Relaxed structures from a DFT study of interstitial H in amorphous In-Ga-Zn oxide (In:Ga:Zn = 3:1:2)

They can include metastable forms and reference structures, such as a clean host or a free molecule. Learned potentials proposed many of the starting structures, and made any amorphous part.

A periodic cell (Ga12HIn36O96Zn24, charge +1), relaxed in HSE06:
169
Lattice="12.8724 0 0 0 12.8724 0 0 0 12.8724" pbc="T T T"
O 8.292 9.369 0.048
O 0.717 3.058 0.15
O 8.848 5.127 0.247
O 4.597 2.27 0.304
In 2.502 11.983 0.279
In 1.768 7.538 0.362
Zn 8.112 11.343 0.427
In 11.588 11.982 0.49
O 3.767 10.462 0.556
Zn 2.339 2.092 0.704
Ga 11.882 2.58 0.932
O 11.857 4.895 1.069
Ga 7.105 5.307 1.103
In 5.801 0.836 1.189
Zn 8.48 2.451 1.262
O 7.402 7.107 1.295
Ga 11.784 8.732 1.362
O 12.153 0.77 1.543
Ga 4.929 7.458 1.455
Ga 0.858 4.605 1.606
O 10.342 7.625 1.565
In 4.625 3.917 1.699
Zn 10.083 4.962 1.791
O 3.131 7.392 1.791
H 1.032 9.793 1.857
O 2.328 0.532 1.979
O 10.215 2.899 2.03
O 7.063 3.711 1.97
In 7.544 9.047 2.05
O 11.468 10.412 2.042
O 2.563 3.793 2.058
O 0.768 8.907 2.141
O 7.364 11.063 2.108
O 5.384 5.795 2.24
O 7.53 1.128 2.326
Zn 4.554 10.572 2.268
O 5.534 8.826 2.551
O 12.828 3.031 2.711
O 5.07 12.43 2.696
O 0.933 6.033 2.967
O 4.956 2.342 3.089
In 0.534 0.87 3.317
O 9.161 5.508 3.354
In 2.153 7.964 3.541
Ga 11.159 2.925 3.607
O 3.317 9.889 3.65
In 7.162 12.391 3.645
In 3.676 0.807 3.651
In 9.822 7.398 3.681
In 6.924 2.704 3.796
O 8.617 9.014 3.823
Zn 2.449 3.813 4.146
In 12.3 10.071 4.145
O 0.77 11.762 4.065
Zn 5.614 5.849 4.223
O 11.706 7.922 4.211
O 11.617 1.43 4.646
O 2.108 1.894 4.614
In 12.728 5.946 4.722
In 5.019 8.958 4.676
O 8.94 11.864 4.677
O 8.958 2.695 4.768
O 4.093 4.671 4.769
O 3.637 7.32 4.814
O 11.287 4.297 4.885
O 6.401 10.695 4.879
O 6.805 4.379 5.132
O 6.366 7.418 5.079
O 1.066 9.019 5.111
Ga 8.208 10.251 5.094
O 6.802 0.992 5.156
Zn 10.582 12.694 5.209
In 8.928 4.764 5.313
In 2.328 10.829 5.261
O 3.587 12.606 5.494
O 1.632 5.053 5.645
O 9.312 6.81 5.81
O 11.501 11.097 5.865
Ga 3.231 5.993 6.015
Ga 8.194 1.65 6.154
Zn 5.193 3.817 6.153
Zn 5.227 11.675 6.189
O 4.122 10.025 6.309
In 11.034 2.709 6.418
O 9.828 0.974 6.719
In 2.738 1.351 6.713
O 12.652 6.562 6.74
In 7.579 7.53 6.702
O 8.424 9.633 6.824
O 4.663 2.2 6.945
Zn 10.812 7.113 6.953
O 9.51 4.001 7.247
In 0.697 8.497 7.2
O 0.563 0.843 7.34
O 4.442 5.322 7.329
Zn 10.236 10.319 7.263
O 1.487 10.626 7.274
O 2.579 7.394 7.435
Zn 0.934 5.071 7.551
Zn 4.147 8.674 7.633
O 12.362 3.655 7.72
O 11.43 8.868 7.678
O 7.474 2.219 7.783
In 12.715 11.811 7.768
O 6.181 11.993 7.832
O 2.196 3.055 7.906
O 6.121 8.376 7.984
O 7.4 5.817 8.082
In 5.705 1.118 8.336
Ga 0.592 2.319 8.431
O 10.788 11.777 8.501
O 3.356 0.334 8.576
Zn 9.657 0.684 8.628
Ga 7.63 3.941 8.554
Zn 5.623 6.445 8.564
In 7.07 10.28 8.601
O 10.288 6.499 8.738
In 3.707 4.271 9.012
In 10.779 4.406 9.049
In 2.842 11.232 8.991
O 10.677 2.203 9.281
O 1.788 5.301 9.378
O 3.498 9.276 9.354
O 5.921 3.796 9.473
O 0.478 8.241 9.46
In 2.429 7.322 9.66
In 11.132 8.193 9.706
O 8.781 9.726 9.692
O 0.882 11.45 9.745
Zn 8.604 6.352 9.757
O 8.546 12.736 9.932
O 8.819 4.339 9.974
O 4.343 6.324 9.988
O 0.458 2.087 10.239
O 5.413 1.128 10.398
Zn 3.367 1.216 10.433
O 6.067 10.262 10.541
In 10.05 11.344 10.505
O 12.15 4.667 10.639
Ga 11.509 1.823 10.842
O 3.303 3.222 10.765
Zn 0.758 0.062 10.99
O 11.362 9.828 10.953
O 3.626 11.56 10.981
Zn 5.531 12.115 11.049
In 1.272 3.988 11.13
O 7.479 7.16 11.051
In 0.543 9.76 11.088
Zn 7.518 9.136 11.156
O 11.729 0.049 11.286
O 10.389 6.991 11.324
In 5.679 3.046 11.445
Zn 5.644 6.444 11.464
O 2.276 8.543 11.527
In 4.204 9.551 11.496
Zn 8.13 0.658 11.575
Zn 9.128 3.718 11.778
O 2.249 0.794 11.995
In 11.984 6.009 12.209
O 7.714 2.394 12.257
O 10.737 2.623 12.278
O 9.649 12.077 12.522
O 5.8 4.843 12.617
O 5.013 7.916 12.552
O 6.659 12.557 12.561
O 1.28 5.593 12.7
O 12.649 8.033 12.739
O 0.626 11.137 12.738
In 8.965 7.323 12.759

A periodic cell (Ga12HIn36O96Zn24, charge -1), relaxed in r2SCAN:
169
Lattice="12.8724 0 0 0 12.8724 0 0 0 12.8724" pbc="T T T"
O 8.291 9.364 0.02
O 0.71 3.041 0.165
O 8.894 5.112 0.239
In 11.573 12.123 0.182
O 4.655 2.227 0.269
In 2.498 11.97 0.286
In 1.722 7.609 0.435
Zn 8.147 11.328 0.376
O 3.841 10.497 0.545
Zn 2.398 2.085 0.667
Ga 11.867 2.543 0.948
O 11.893 4.926 1.076
Ga 7.157 5.313 1.1
In 5.811 0.784 1.189
Zn 8.476 2.421 1.192
O 7.517 7.088 1.337
Ga 11.877 8.648 1.279
O 11.073 10.358 1.259
O 12.138 0.719 1.47
Ga 4.886 7.453 1.494
Ga 0.877 4.522 1.604
O 10.421 7.57 1.582
In 4.694 3.899 1.65
Zn 10.132 4.935 1.791
O 2.638 3.688 1.927
O 7.08 3.693 1.929
O 3.115 7.338 1.863
O 2.342 0.524 1.961
O 10.186 2.857 1.992
In 7.551 9.034 2.049
O 0.641 8.563 2.095
O 7.533 11.063 2.112
O 5.443 5.799 2.234
H 10.803 10.54 2.18
O 7.568 1.098 2.299
Zn 4.51 10.561 2.3
O 5.536 8.832 2.562
O 12.732 2.949 2.714
O 5.099 12.39 2.728
O 5.014 2.312 3.055
O 1.154 5.536 3.215
In 0.528 0.894 3.293
O 9.239 5.42 3.374
In 3.671 0.834 3.628
In 2.034 8.019 3.559
Ga 10.986 2.798 3.664
In 9.925 7.337 3.692
O 3.295 9.898 3.667
In 7.185 12.372 3.651
In 6.976 2.691 3.768
O 8.638 8.923 3.825
Zn 2.43 3.991 4.051
Zn 5.694 5.818 4.21
O 0.837 11.874 4.15
In 12.263 10.167 4.269
O 11.62 1.296 4.588
O 2.167 2.011 4.611
O 9.025 2.637 4.643
O 11.713 7.409 4.627
O 4.141 4.703 4.75
In 4.979 8.93 4.691
O 8.966 11.809 4.679
O 3.531 7.354 4.835
In 12.798 5.66 4.922
O 6.422 10.657 4.865
O 11.321 4.064 5.04
O 6.885 4.354 5.127
O 6.315 7.39 5.125
Ga 8.236 10.187 5.075
O 6.86 0.986 5.162
O 1.033 9.072 5.166
Zn 10.609 12.613 5.186
In 2.337 10.88 5.291
In 9.056 4.702 5.356
O 3.65 12.655 5.488
O 9.284 6.768 5.814
O 1.729 4.97 5.871
Ga 8.298 1.644 6.107
Zn 5.26 3.856 6.135
Ga 3.273 6.009 6.052
O 11.596 11.213 6.075
Zn 5.256 11.686 6.152
O 4.134 10.048 6.333
In 11.349 2.44 6.546
O 9.881 0.924 6.701
In 2.85 1.457 6.653
In 7.604 7.507 6.717
Zn 10.918 7.202 6.759
O 8.441 9.634 6.83
O 4.77 2.243 6.956
O 12.749 6.543 6.956
In 0.737 8.514 7.231
O 0.207 1.055 7.312
O 9.479 3.926 7.282
O 4.52 5.336 7.335
Zn 10.236 10.363 7.276
O 1.514 10.693 7.293
O 2.65 7.397 7.495
Zn 4.185 8.675 7.644
O 11.448 8.91 7.647
Zn 1.012 5.169 7.736
O 7.596 2.154 7.775
O 12.454 3.745 7.788
In 12.689 11.89 7.825
O 6.122 11.989 7.83
O 2.309 3.03 7.976
O 6.14 8.383 7.997
O 7.419 5.814 8.102
In 5.827 1.147 8.342
O 3.233 0.385 8.539
Ga 0.682 2.394 8.487
Ga 7.763 3.928 8.488
O 10.704 11.823 8.538
Zn 9.58 0.727 8.633
Zn 5.672 6.47 8.592
O 10.268 6.545 8.625
In 7.071 10.303 8.584
In 3.819 4.264 9.03
In 10.812 4.485 8.974
In 2.855 11.24 8.955
O 10.692 2.226 9.21
O 6.008 3.716 9.423
O 3.535 9.279 9.371
O 1.891 5.299 9.489
O 0.509 8.25 9.467
In 11.122 8.197 9.648
In 2.482 7.343 9.717
O 8.753 9.648 9.673
O 0.876 11.482 9.716
Zn 8.645 6.373 9.753
O 8.359 12.708 9.808
O 8.873 4.361 9.973
O 4.41 6.317 10.018
O 0.53 2.128 10.279
O 5.404 1.096 10.376
Zn 3.37 1.216 10.393
In 9.926 11.312 10.421
O 6.077 10.256 10.542
O 12.181 4.635 10.619
Ga 11.549 1.925 10.779
O 3.395 3.221 10.8
O 11.328 9.869 10.88
Zn 0.807 0.073 10.975
O 3.623 11.573 10.952
Zn 5.527 12.107 11.034
O 11.742 0.122 11.124
O 7.496 7.131 11.068
Zn 7.487 9.092 11.15
In 0.524 9.747 11.065
In 1.348 4.009 11.192
O 10.374 6.944 11.255
In 5.715 3.023 11.422
Zn 8.107 0.641 11.509
Zn 5.678 6.444 11.5
In 4.227 9.556 11.505
O 2.312 8.558 11.567
Zn 9.165 3.725 11.756
O 2.291 0.813 11.989
O 7.738 2.385 12.198
In 12.011 5.997 12.171
O 10.754 2.623 12.259
O 9.541 12.221 12.345
O 12.622 8.056 12.532
O 6.655 12.515 12.547
O 5.836 4.832 12.617
O 5.058 7.919 12.595
O 0.633 11.237 12.588
O 1.311 5.611 12.74
In 9.03 7.329 12.762

A periodic cell (Ga12HIn36O96Zn24, charge -1), relaxed in HSE06:
169
Lattice="12.8724 0 0 0 12.8724 0 0 0 12.8724" pbc="T T T"
O 8.273 9.347 0.03
O 0.688 3.032 0.158
O 8.888 5.11 0.243
In 11.574 12.107 0.171
O 4.714 2.212 0.261
In 2.489 11.972 0.284
In 1.714 7.575 0.427
Zn 8.151 11.309 0.384
O 3.856 10.538 0.54
Zn 2.381 2.076 0.658
Ga 11.856 2.509 0.954
O 11.898 4.942 1.084
Ga 7.149 5.311 1.089
In 5.832 0.761 1.177
Zn 8.465 2.436 1.203
O 11.091 10.347 1.24
O 7.511 7.082 1.338
Ga 11.877 8.633 1.27
O 12.126 0.689 1.465
Ga 4.869 7.449 1.498
In 4.707 3.878 1.634
Ga 0.87 4.486 1.593
O 10.412 7.577 1.584
Zn 10.132 4.931 1.79
O 2.659 3.67 1.872
O 7.082 3.707 1.947
O 3.1 7.375 1.868
O 2.337 0.516 1.961
O 10.186 2.855 1.995
O 0.637 8.498 2.076
In 7.543 9.024 2.054
O 7.5 11.053 2.114
O 5.422 5.791 2.22
H 10.925 10.539 2.182
O 7.559 1.1 2.299
Zn 4.537 10.577 2.294
O 5.53 8.825 2.565
O 12.72 2.901 2.702
O 5.106 12.417 2.726
O 5.008 2.334 3.075
O 1.145 5.417 3.224
In 0.52 0.883 3.285
O 9.283 5.434 3.394
In 2.052 8.131 3.548
In 3.67 0.846 3.617
Ga 10.978 2.787 3.667
In 9.944 7.353 3.695
O 3.305 9.943 3.671
In 7.199 12.376 3.651
In 6.969 2.688 3.772
O 8.606 8.892 3.83
Zn 2.436 3.99 4.044
Zn 5.702 5.806 4.199
O 0.855 11.908 4.176
In 12.241 10.225 4.259
O 11.613 1.282 4.58
O 2.189 2.013 4.62
O 9.03 2.662 4.634
O 11.704 7.333 4.653
In 4.97 8.935 4.689
O 8.963 11.79 4.665
O 4.135 4.73 4.764
O 3.491 7.39 4.838
In 12.816 5.631 4.923
O 6.42 10.66 4.856
O 11.345 4.033 5.048
O 6.884 4.345 5.125
O 6.276 7.387 5.142
Ga 8.228 10.177 5.067
O 6.906 0.996 5.156
O 1.019 9.116 5.158
Zn 10.588 12.61 5.204
In 2.334 10.906 5.306
In 9.061 4.713 5.354
O 3.657 12.669 5.478
O 9.263 6.772 5.826
O 1.733 4.982 5.889
Ga 3.267 6.026 6.042
Ga 8.316 1.698 6.116
Zn 5.246 3.868 6.146
O 11.593 11.228 6.1
Zn 5.258 11.687 6.144
O 4.13 10.056 6.316
In 11.404 2.416 6.519
O 9.89 0.962 6.703
In 2.888 1.464 6.654
In 7.587 7.514 6.707
Zn 10.923 7.185 6.75
O 8.432 9.632 6.82
O 4.798 2.226 6.958
O 12.763 6.551 6.959
In 0.734 8.514 7.207
O 0.174 1.053 7.334
O 9.451 3.949 7.28
O 4.497 5.34 7.347
Zn 10.24 10.343 7.289
O 1.509 10.697 7.3
O 2.642 7.415 7.499
Zn 4.16 8.704 7.645
Zn 1.007 5.176 7.745
O 11.454 8.893 7.653
O 7.588 2.189 7.769
O 12.455 3.733 7.787
In 12.685 11.886 7.829
O 6.116 11.988 7.834
O 2.324 3.019 7.976
O 6.122 8.394 7.979
O 7.418 5.843 8.114
In 5.867 1.147 8.338
O 3.173 0.377 8.536
Ga 0.697 2.392 8.484
Ga 7.766 3.957 8.488
Zn 9.629 0.726 8.639
Zn 5.662 6.478 8.584
O 10.3 6.525 8.642
In 7.032 10.292 8.582
O 10.711 11.814 8.55
In 10.81 4.461 8.965
In 2.826 11.244 8.974
In 3.812 4.286 9.051
O 10.697 2.241 9.241
O 6.007 3.74 9.438
O 3.513 9.293 9.377
O 1.894 5.309 9.497
O 0.523 8.253 9.465
In 11.187 8.145 9.644
In 2.482 7.354 9.71
O 8.696 9.678 9.67
O 0.856 11.472 9.719
Zn 8.664 6.373 9.766
O 8.387 12.732 9.807
O 8.879 4.366 9.97
O 4.405 6.336 10.017
O 5.402 1.1 10.349
O 0.541 2.138 10.274
Zn 3.369 1.236 10.376
In 9.905 11.283 10.406
O 6.045 10.243 10.544
O 12.182 4.641 10.616
Ga 11.571 1.94 10.794
O 3.382 3.232 10.8
O 11.326 9.846 10.832
O 3.615 11.568 10.949
Zn 0.808 0.068 10.976
Zn 5.517 12.106 11.029
O 7.5 7.13 11.078
In 0.514 9.739 11.068
O 11.756 0.145 11.151
In 1.341 4.015 11.19
Zn 7.466 9.089 11.155
O 10.377 6.947 11.272
In 5.738 3.014 11.415
Zn 8.133 0.629 11.519
Zn 5.672 6.448 11.507
In 4.204 9.56 11.514
O 2.301 8.552 11.575
Zn 9.167 3.726 11.753
O 2.301 0.805 11.986
O 7.751 2.38 12.197
In 12.002 5.98 12.177
O 10.76 2.63 12.266
O 9.552 12.175 12.331
O 12.62 8.036 12.524
O 6.666 12.508 12.534
O 5.84 4.822 12.611
O 5.034 7.92 12.601
O 0.639 11.232 12.576
O 1.306 5.594 12.735
In 9.024 7.326 12.769
